Relaxed surfaces of VFeAs2 (P21/m)

Miller indices refer to the conventional cell with roughly a = 5.8 Å, b = 3.4 Å, c = 6.2 Å, beta = 90.3°. A slab's termination, or an adsorbate's site, needn't be the most stable one. Unless it was free, the lattice is the bulk crystal's, which may come from another functional.

A (101) slab (24 As, 12 Fe and 12 V atoms), relaxed in r2SCAN:
48
Lattice="3.4223 0 0 0 17.0286 0 0 0 26.1008" pbc="T T F"
As 0.856 2.823 7.286
As 0.856 11.338 7.286
As 0.856 6.584 7.797
As 0.856 15.098 7.797
V 2.567 4.64 7.967
V 2.567 13.154 7.967
Fe 0.856 0.437 8.262
Fe 0.856 8.952 8.262
Fe 2.567 7.138 9.563
Fe 2.567 15.652 9.563
V 0.856 2.874 9.762
V 0.856 11.388 9.762
As 2.567 1.035 9.888
As 2.567 9.549 9.888
As 2.567 4.605 10.391
As 2.567 13.12 10.391
As 0.856 6.873 11.41
As 0.856 15.387 11.41
Fe 0.856 4.394 12.118
Fe 0.856 12.908 12.118
V 2.567 0.02 12.231
As 0.856 1.923 12.233
V 2.567 8.534 12.231
As 0.856 10.437 12.233
As 2.567 4.735 13.868
V 0.856 6.638 13.87
As 2.567 13.249 13.868
V 0.856 15.152 13.87
Fe 2.567 2.264 13.983
Fe 2.567 10.778 13.983
As 2.567 8.299 14.69
As 2.567 16.814 14.69
As 0.856 2.052 15.71
As 0.856 10.567 15.71
As 0.856 5.623 16.213
As 0.856 14.137 16.213
V 2.567 3.784 16.338
V 2.567 12.298 16.338
Fe 0.856 8.034 16.538
Fe 0.856 16.548 16.538
Fe 2.567 6.22 17.838
Fe 2.567 14.734 17.838
V 0.856 2.018 18.134
V 0.856 10.532 18.134
As 2.567 0.074 18.304
As 2.567 8.588 18.304
As 2.567 3.834 18.815
As 2.567 12.349 18.815

A (10-1) slab (24 As, 12 Fe and 12 V atoms), relaxed in r2SCAN:
48
Lattice="3.4223 0 0 0 16.8463 0 0 0 26.0624" pbc="T T F"
As 0.856 0.363 7.265
As 0.856 8.786 7.265
As 0.856 5.282 7.708
As 0.856 13.705 7.708
V 0.856 2.785 8.039
Fe 2.567 7.182 7.991
V 0.856 11.208 8.039
Fe 2.567 15.605 7.991
V 2.567 4.751 9.548
V 2.567 13.174 9.548
Fe 0.856 0.478 9.725
As 2.567 2.28 9.743
Fe 0.856 8.901 9.725
As 2.567 10.703 9.743
As 2.567 7.225 10.379
As 2.567 15.649 10.379
As 0.856 4.963 11.465
As 0.856 13.386 11.465
As 0.856 1.508 12.084
As 0.856 9.932 12.084
Fe 2.567 3.299 12.16
V 0.856 7.476 12.212
Fe 2.567 11.722 12.16
V 0.856 15.899 12.212
V 2.567 0.947 13.85
V 2.567 9.37 13.85
Fe 0.856 5.124 13.903
Fe 0.856 13.548 13.903
As 2.567 6.915 13.979
As 2.567 15.338 13.979
As 2.567 3.46 14.597
As 2.567 11.883 14.597
As 0.856 1.198 15.684
As 0.856 9.621 15.684
As 0.856 6.144 16.319
Fe 2.567 7.945 16.337
As 0.856 14.567 16.319
Fe 2.567 16.368 16.337
V 0.856 3.672 16.515
V 0.856 12.095 16.515
V 2.567 5.639 18.023
V 2.567 14.062 18.023
Fe 0.856 1.241 18.071
Fe 0.856 9.664 18.071
As 2.567 3.141 18.354
As 2.567 11.565 18.354
As 2.567 8.06 18.798
As 2.567 16.483 18.798

A (210) slab (40 As, 20 Fe and 20 V atoms), relaxed in r2SCAN:
80
Lattice="8.8745 0 0 -0.087 12.6192 0 0 0 24.7957" pbc="T T F"
As 5.442 3.905 7.196
As 0.919 5.747 7.191
As 5.399 10.214 7.196
As 0.876 12.057 7.191
Fe 7.704 4.482 7.672
V 3.244 5.02 7.65
Fe 7.66 10.792 7.672
V 3.2 11.33 7.65
As 4.364 0.674 8.58
As 4.321 6.983 8.58
V 1.897 1.176 8.694
Fe 6.312 2.166 8.691
As 8.761 2.632 8.699
V 1.854 7.486 8.694
Fe 6.268 8.476 8.691
As 8.718 8.941 8.699
As 7.08 5.952 9.385
As 7.036 12.261 9.385
As 2.714 3.549 9.469
As 2.67 9.859 9.469
Fe 5.132 4.436 9.602
Fe 5.089 10.745 9.602
V 0.593 5.027 9.656
V 0.549 11.336 9.656
V 8.211 1.282 10.833
Fe 3.812 1.83 10.778
V 8.168 7.592 10.833
Fe 3.768 8.14 10.778
As 1.728 0.481 11.015
As 6.131 2.707 11.023
As 1.685 6.791 11.015
As 6.088 9.016 11.023
As 4.46 5.816 11.558
As 4.417 12.126 11.558
As 0.075 3.631 11.674
As 0.031 9.941 11.674
Fe 2.449 4.403 11.793
V 6.857 5.072 11.802
Fe 2.405 10.712 11.793
V 6.814 11.382 11.802
V 5.569 1.201 12.994
Fe 1.103 1.871 13.003
V 5.526 7.511 12.994
Fe 1.06 8.18 13.003
As 3.477 2.642 13.121
As 3.434 8.951 13.121
As 7.966 0.457 13.238
As 7.923 6.767 13.238
As 6.295 3.566 13.773
As 1.824 5.792 13.781
As 6.252 9.876 13.773
As 1.78 12.102 13.781
Fe 8.615 4.443 14.017
V 4.215 4.991 13.963
Fe 8.571 10.752 14.017
V 4.172 11.301 13.963
V 2.959 1.247 15.139
V 2.916 7.556 15.139
Fe 7.294 1.838 15.194
Fe 7.251 8.147 15.194
As 0.838 2.724 15.327
As 0.795 9.034 15.327
As 5.347 0.321 15.411
As 5.303 6.631 15.411
As 3.665 3.641 16.096
Fe 6.115 4.107 16.105
V 1.655 5.097 16.102
As 3.622 9.951 16.096
Fe 6.071 10.416 16.105
V 1.611 11.406 16.102
As 8.062 5.599 16.216
As 8.019 11.909 16.216
V 0.308 1.253 17.145
Fe 4.723 1.791 17.124
V 0.265 7.563 17.145
Fe 4.679 8.101 17.124
As 2.633 0.526 17.604
As 6.984 2.368 17.6
As 2.589 6.835 17.604
As 6.941 8.678 17.6
